Relaxed structures: Fm-3m K2SiF6(110) on Cmc21 HfGeTe4(010)

2 cells of K2SiF6(110) on 2 of HfGeTe4(010), with [001] along [100]; the film is strained by +0.7% and −1.3% in the plane and +0.4% along its normal. The learned potential PET-MAD placed the film on the substrate, for up to three pairs of terminations. DFT then relaxed up to 6 Å on each side of the interface, with the rest of the substrate held and the rest of the film rigid, and the same atoms of each slab alone.

The interface (84 F, 12 Ge, 12 Hf, 28 K, 14 Si and 48 Te atoms), relaxed in r2SCAN+rVV10:
198
Lattice="7.9606 0 0 0 11.0356 0 0 0 60.48" pbc="T T F"
Te 0.003 10.693 7.744
Te 3.983 10.693 7.744
Te 0.002 2.099 8.989
Te 3.982 2.099 8.989
Te 1.984 8.017 9.332
Te 5.965 8.017 9.332
Hf 1.988 0.031 9.871
Hf 5.969 0.031 9.871
Te 1.99 4.679 10.997
Te 5.97 4.679 10.997
Ge 3.977 7.636 11.096
Ge 7.958 7.636 11.096
Ge 1.988 2.111 11.774
Ge 5.969 2.111 11.774
Te -0.001 10.209 11.878
Te 3.98 10.209 11.878
Hf 0 5.528 12.998
Hf 3.98 5.528 12.998
Te 0 2.525 13.522
Te 3.98 2.525 13.522
Te 1.99 7.589 13.83
Te 5.97 7.589 13.83
Te 1.99 5.193 15.164
Te 5.97 5.193 15.164
Te 1.99 10.711 15.781
Te 5.97 10.711 15.781
Te 1.99 2.071 17.115
Te 5.97 2.071 17.115
Te 0 8.043 17.423
Te 3.98 8.043 17.423
Hf 0 0.01 17.946
Hf 3.98 0.01 17.946
Te 0 4.68 19.095
Te 3.98 4.68 19.095
Ge 1.99 7.607 19.169
Ge 5.97 7.607 19.169
Ge 0 2.09 19.873
Ge 3.98 2.09 19.873
Te 1.99 10.198 19.947
Te 5.97 10.198 19.947
Hf 1.99 5.528 21.095
Hf 5.97 5.528 21.095
Te 1.99 2.525 21.619
Te 5.97 2.525 21.619
Te 0 7.589 21.927
Te 3.98 7.589 21.927
Te 0 5.193 23.261
Te 3.98 5.193 23.261
Te 0 10.711 23.878
Te 3.98 10.711 23.878
Te 0 2.071 25.212
Te 3.98 2.071 25.212
Te 1.99 8.043 25.52
Te 5.97 8.043 25.52
Hf 1.991 0.009 26.045
Hf 5.969 0.009 26.045
Te 1.996 4.667 27.167
Te 5.966 4.667 27.167
Ge 0 7.628 27.267
Ge 3.98 7.623 27.269
Ge 2 2.093 27.975
Ge 5.962 2.093 27.975
Te 0 10.2 28.047
Te 3.98 10.198 28.049
Hf 0.001 5.543 29.147
Hf 3.981 5.535 29.166
Te 0.001 2.504 29.728
Te 3.981 2.499 29.743
Te 1.99 7.589 30.071
Te 5.972 7.589 30.07
Te 1.982 5.131 31.259
Te 5.982 5.131 31.258
F 4.002 1.343 33.469
F 3.999 3.785 33.501
F 3.999 6.839 33.507
F 4.001 9.282 33.453
Si 4.002 2.548 34.626
Si 4.002 8.085 34.618
K 2.099 10.833 34.62
K 5.905 10.833 34.619
F 2.303 2.554 34.679
F 5.701 2.556 34.676
F 2.302 8.083 34.676
F 5.701 8.081 34.672
K 2.109 5.329 34.78
K 5.896 5.329 34.78
F 4.003 9.296 35.838
F 4.004 1.348 35.852
F 4.002 3.731 35.881
F 4.003 6.913 35.886
F 0.023 0.993 36.186
F 0.022 4.131 36.249
F 0.022 9.645 36.185
F 0.023 6.513 36.254
K 2.047 2.547 37.442
K 5.96 2.548 37.441
K 2.05 8.092 37.441
K 5.958 8.093 37.439
Si 0.023 10.836 37.394
F 1.717 10.837 37.397
F 6.289 10.837 37.398
Si 0.023 5.319 37.462
F 1.719 5.319 37.464
F 6.288 5.32 37.464
F 0.023 0.998 38.592
F 0.023 9.639 38.592
F 0.023 4.118 38.651
F 0.023 6.517 38.654
F 3.998 1.369 39.062
F 4.012 3.754 39.064
F 3.998 6.886 39.062
F 4.012 9.272 39.064
F 2.311 2.546 40.267
Si 4.005 2.561 40.269
F 5.698 2.576 40.269
K 2.002 5.315 40.268
K 6.005 5.323 40.271
F 2.311 8.064 40.267
Si 4.005 8.079 40.269
F 5.698 8.094 40.269
K 2.002 10.833 40.268
K 6.005 10.841 40.271
F 3.996 1.366 41.473
F 4.013 3.752 41.476
F 3.996 6.884 41.473
F 4.013 9.27 41.476
F 0.032 0.995 41.869
F 0.017 4.128 41.867
F 0.032 6.513 41.869
F 0.017 9.645 41.867
K 2.024 2.564 43.076
K 5.982 2.557 43.073
Si 0.024 5.32 43.074
F 1.718 5.335 43.074
F 6.291 5.305 43.072
K 2.024 8.082 43.076
K 5.982 8.074 43.073
Si 0.024 10.838 43.074
F 6.291 10.823 43.072
F 1.718 10.853 43.074
F 0.033 0.993 44.281
F 0.015 4.125 44.278
F 0.033 6.511 44.281
F 0.015 9.643 44.278
F 3.998 1.369 44.672
F 4.012 3.754 44.674
F 3.998 6.886 44.672
F 4.012 9.272 44.674
F 2.311 2.546 45.877
Si 4.005 2.561 45.879
F 5.698 2.576 45.878
K 2.002 5.315 45.878
K 6.005 5.323 45.88
F 2.311 8.064 45.877
Si 4.005 8.079 45.879
F 5.698 8.094 45.878
K 2.002 10.833 45.878
K 6.005 10.841 45.88
F 3.996 1.366 47.083
F 4.013 3.752 47.086
F 3.996 6.884 47.083
F 4.013 9.27 47.086
F 0.021 1.001 47.571
F 0.025 4.121 47.565
F 0.021 6.519 47.571
F 0.025 9.639 47.565
K 2.052 2.558 48.722
K 5.949 2.559 48.723
K 2.052 8.076 48.722
K 5.949 8.077 48.723
Si 0.022 5.318 48.759
F 1.716 5.32 48.758
F 6.288 5.317 48.758
Si 0.022 10.836 48.759
F 1.716 10.838 48.758
F 6.288 10.835 48.758
F 0.02 0.986 49.973
F 0.023 4.128 49.97
F 0.02 6.504 49.973
F 0.023 9.646 49.97
F 4 1.371 50.326
F 3.999 3.747 50.327
F 4 6.889 50.326
F 3.999 9.265 50.327
F 2.298 2.56 51.515
F 5.697 2.56 51.52
K 2.105 5.319 51.503
K 5.89 5.317 51.507
F 2.298 8.077 51.515
F 5.697 8.078 51.52
K 2.105 10.836 51.503
K 5.89 10.835 51.507
Si 3.999 2.559 51.568
Si 3.999 8.077 51.568
F 3.997 1.337 52.708
F 3.997 3.78 52.708
F 3.997 6.855 52.708
F 3.997 9.298 52.708

The strained slab of Fm-3m K2SiF6(110) alone (84 F, 28 K and 14 Si atoms), relaxed in r2SCAN+rVV10:
126
Lattice="7.9606 0 0 0 11.0356 0 0 0 33.6" pbc="T T F"
F 4.004 1.329 7.191
F 4.003 3.776 7.191
F 4.004 6.847 7.191
F 4.003 9.293 7.191
Si 4.004 2.553 8.327
Si 4.004 8.07 8.327
F 2.304 2.552 8.385
F 5.703 2.553 8.382
K 2.114 5.312 8.378
K 5.894 5.311 8.378
F 2.304 8.07 8.385
F 5.703 8.071 8.382
K 2.114 10.829 8.378
K 5.894 10.829 8.378
F 4.005 1.361 9.571
F 4.005 3.744 9.571
F 4.005 6.879 9.571
F 4.005 9.262 9.571
F 0.025 0.984 9.916
F 0.026 4.12 9.917
F 0.025 6.502 9.916
F 0.026 9.638 9.917
Si 0.026 5.311 11.126
F 1.721 5.312 11.129
F 6.292 5.311 11.129
Si 0.026 10.829 11.126
F 1.721 10.83 11.129
F 6.292 10.829 11.129
K 2.055 2.552 11.152
K 5.958 2.553 11.15
K 2.055 8.07 11.152
K 5.958 8.07 11.15
F 0.026 0.992 12.322
F 0.027 4.114 12.322
F 0.026 6.509 12.322
F 0.027 9.632 12.322
F 4.003 1.361 12.789
F 4.018 3.747 12.79
F 4.003 6.879 12.789
F 4.018 9.264 12.79
F 2.316 2.538 13.994
Si 4.01 2.553 13.995
F 5.704 2.568 13.995
K 2.008 5.308 13.994
K 6.01 5.315 13.997
F 2.316 8.056 13.994
Si 4.01 8.071 13.995
F 5.704 8.086 13.995
K 2.008 10.825 13.994
K 6.01 10.833 13.997
F 4.001 1.359 15.199
F 4.019 3.744 15.202
F 4.001 6.876 15.199
F 4.019 9.262 15.202
F 0.037 0.988 15.595
F 0.023 4.12 15.594
F 0.037 6.505 15.595
F 0.023 9.637 15.594
K 5.988 2.549 16.799
K 2.03 2.556 16.802
Si 0.03 5.312 16.8
F 1.724 5.327 16.8
F 6.296 5.297 16.799
K 2.03 8.074 16.802
K 5.988 8.066 16.799
Si 0.03 10.83 16.8
F 1.724 10.845 16.8
F 6.296 10.815 16.799
F 0.038 0.986 18.007
F 0.021 4.117 18.004
F 0.038 6.503 18.007
F 0.021 9.635 18.004
F 4.003 1.361 18.398
F 4.018 3.747 18.4
F 4.003 6.879 18.398
F 4.018 9.264 18.4
F 2.316 2.538 19.604
Si 4.01 2.553 19.605
F 5.704 2.568 19.605
K 2.008 5.308 19.604
K 6.01 5.315 19.607
F 2.316 8.056 19.604
Si 4.01 8.071 19.605
F 5.704 8.086 19.605
K 2.008 10.825 19.604
K 6.01 10.833 19.607
F 4.001 1.359 20.809
F 4.019 3.744 20.812
F 4.001 6.876 20.809
F 4.019 9.262 20.812
F 0.026 0.993 21.297
F 0.03 4.113 21.292
F 0.026 6.511 21.297
F 0.03 9.631 21.292
K 2.058 2.55 22.448
K 5.955 2.551 22.449
K 2.058 8.068 22.448
K 5.955 8.069 22.449
Si 0.027 5.31 22.485
F 1.721 5.312 22.484
F 6.293 5.31 22.484
Si 0.027 10.828 22.485
F 1.721 10.83 22.484
F 6.293 10.828 22.484
F 0.026 0.978 23.699
F 0.029 4.12 23.696
F 0.026 6.496 23.699
F 0.029 9.638 23.696
F 4.005 1.364 24.052
F 4.004 3.74 24.054
F 4.005 6.881 24.052
F 4.004 9.257 24.054
F 2.304 2.552 25.242
F 5.703 2.552 25.247
K 2.111 5.311 25.229
K 5.896 5.31 25.234
F 2.304 8.07 25.242
F 5.703 8.07 25.247
K 2.111 10.829 25.229
K 5.896 10.827 25.234
Si 4.004 2.551 25.294
Si 4.004 8.069 25.294
F 4.002 1.329 26.434
F 4.002 3.772 26.434
F 4.002 6.847 26.434
F 4.002 9.29 26.434
